Relaxed structures: CaY3Si8

One point defect at a time was put into CaY3Si8: Si vacancy (site 1 of 4); Si vacancy (site 3 of 4); Y vacancy (site 1 of 2). The perfect cell has 24 atoms. Its lattice was held, and the atoms relaxed.

CaY3Si8 (P-4m2), relaxed in r2SCAN:
{"group": "P-4m2", "cell": {"a": 4.24, "c": 13.191}, "sites": [["Ca", "1a", 0, 0, 0], ["Si", "2e", 0, 0, 0.4135], ["Si", "2f", 0.5, 0.5, 0.0877], ["Si", "2g", 0, 0.5, 0.1657], ["Si", "2g", 0, 0.5, 0.3379], ["Y", "1c", 0.5, 0.5, 0.5], ["Y", "2g", 0, 0.5, 0.7492]]}

CaY3Si8 (P-4m2), relaxed in PBEsol:
{"group": "P-4m2", "cell": {"a": 4.179, "c": 13.207}, "sites": [["Ca", "1a", 0, 0, 0], ["Si", "2e", 0, 0, 0.4139], ["Si", "2f", 0.5, 0.5, 0.0872], ["Si", "2g", 0, 0.5, 0.1659], ["Si", "2g", 0, 0.5, 0.3376], ["Y", "1c", 0.5, 0.5, 0.5], ["Y", "2g", 0, 0.5, 0.7486]]}

A neutral Si vacancy (site 1 of 4) in CaY3Si8 (P-4m2), 24-atom cell, relaxed in r2SCAN:
23
Lattice="-4.2399 4.2399 0 -4.2399 -4.2399 0 4.2399 0 13.1911" pbc="T T T"
Ca -4.24 0 0.005
Ca 0 0 0.034
Si -2.12 -2.12 1.179
Si -2.12 2.12 1.179
Si -6.339 0 2.263
Si -2.141 0 2.263
Y -4.24 -2.095 3.296
Y -4.24 2.095 3.296
Si -6.712 0 4.575
Si -1.768 0 4.575
Si -4.24 0 5.423
Y -2.12 -2.12 6.611
Y -2.12 2.12 6.611
Si 0 0 7.381
Si -4.24 0 7.747
Si 0 -2.009 8.702
Si 0 2.009 8.702
Y -2.111 0 9.863
Y 2.111 0 9.863
Si 0 -2.129 10.994
Si 0 2.129 10.994
Si -2.12 -2.12 12.045
Si -2.12 2.12 12.045

A neutral Si vacancy (site 1 of 4) in CaY3Si8 (P-4m2), 24-atom cell, relaxed in PBEsol:
23
Lattice="-4.1794 4.1794 0 -4.1794 -4.1794 0 4.1794 0 13.2071" pbc="T T T"
Ca -4.179 0 0.02
Ca 0 0 0.042
Si -2.09 -2.09 1.187
Si -2.09 2.09 1.187
Si -6.261 0 2.33
Si -2.097 0 2.33
Y -4.179 -2.042 3.3
Y -4.179 2.042 3.3
Si -6.797 0 4.66
Si -1.561 0 4.66
Si -4.179 0 5.397
Y -2.09 -2.09 6.616
Y -2.09 2.09 6.616
Si 0 0 7.256
Si -4.179 0 7.725
Si 0 -1.959 8.685
Si 0 1.959 8.685
Y -2.091 0 9.861
Y 2.091 0 9.861
Si 0 -2.101 10.987
Si 0 2.101 10.987
Si -2.09 -2.09 12.062
Si -2.09 2.09 12.062

A neutral Si vacancy (site 3 of 4) in CaY3Si8 (P-4m2), 24-atom cell, relaxed in r2SCAN:
23
Lattice="-4.2399 4.2399 0 -4.2399 -4.2399 0 4.2399 0 13.1911" pbc="T T T"
Si -2.131 -2.12 1.138
Si -2.109 2.12 1.138
Si -6.36 0 2.189
Si -2.12 0 2.189
Y -4.24 -2.12 3.335
Y -4.24 2.12 3.318
Si -6.36 0 4.474
Si -2.12 0 4.474
Si -4.24 0.01 5.543
Si 0 -0.01 5.543
Y -2.093 -2.12 6.588
Y -2.147 2.12 6.588
Si -4.24 -0.371 7.865
Si 0 0.371 7.865
Si 0 -2.12 8.698
Y -2.12 0 9.899
Y 2.12 0 9.899
Si 0 2.12 10.692
Si 0 -2.12 11.005
Si -2.214 -2.12 11.996
Si -2.026 2.12 11.996
Ca 0 0.017 13.155
Ca 0 4.223 13.155

A neutral Si vacancy (site 3 of 4) in CaY3Si8 (P-4m2), 24-atom cell, relaxed in PBEsol:
23
Lattice="-4.1794 4.1794 0 -4.1794 -4.1794 0 4.1794 0 13.2071" pbc="T T T"
Si -2.092 -2.09 1.117
Si -2.087 2.09 1.117
Si -6.269 0 2.189
Si -2.09 0 2.189
Y -4.179 -2.09 3.342
Y -4.179 2.09 3.34
Si -6.269 0 4.484
Si -2.09 0 4.484
Si -4.179 -0.017 5.638
Si 0 0.017 5.638
Y -2.032 -2.09 6.574
Y -2.147 2.09 6.574
Si -4.179 -0.632 7.98
Si 0 0.632 7.98
Si 0 -2.09 8.668
Y -2.09 0 9.894
Y 2.09 0 9.894
Si 0 2.09 10.583
Si 0 -2.09 10.981
Si -2.191 -2.09 11.98
Si -1.989 2.09 11.98
Ca -4.179 -0.005 13.156
Ca 0 0.005 13.156

A neutral Y vacancy (site 1 of 2) in CaY3Si8 (P-4m2), 24-atom cell, relaxed in r2SCAN:
{"group": "I-42m", "cell": {"a": 5.996, "c": 26.382}, "sites": [["Ca", "4d", 0, 0.5, 0.25], ["Si", "4e", 0, 0, 0.2056], ["Si", "4e", 0, 0, 0.2932], ["Si", "8h", 0, 0.5, 0.0432], ["Si", "8i", 0.2361, 0.2361, 0.9198], ["Si", "8i", 0.2486, 0.2486, 0.3339], ["Y", "2b", 0, 0, 0.5], ["Y", "8i", 0.2484, 0.2484, 0.1243]]}

A neutral Y vacancy (site 1 of 2) in CaY3Si8 (P-4m2), 24-atom cell, relaxed in PBEsol:
{"group": "I-42m", "cell": {"a": 5.911, "c": 26.414}, "sites": [["Ca", "4d", 0, 0.5, 0.25], ["Si", "4e", 0, 0, 0.2056], ["Si", "4e", 0, 0, 0.2929], ["Si", "8h", 0, 0.5, 0.043], ["Si", "8i", 0.2333, 0.2333, 0.9198], ["Si", "8i", 0.2484, 0.2484, 0.3339], ["Y", "2b", 0, 0, 0.5], ["Y", "8i", 0.2496, 0.2496, 0.6245]]}
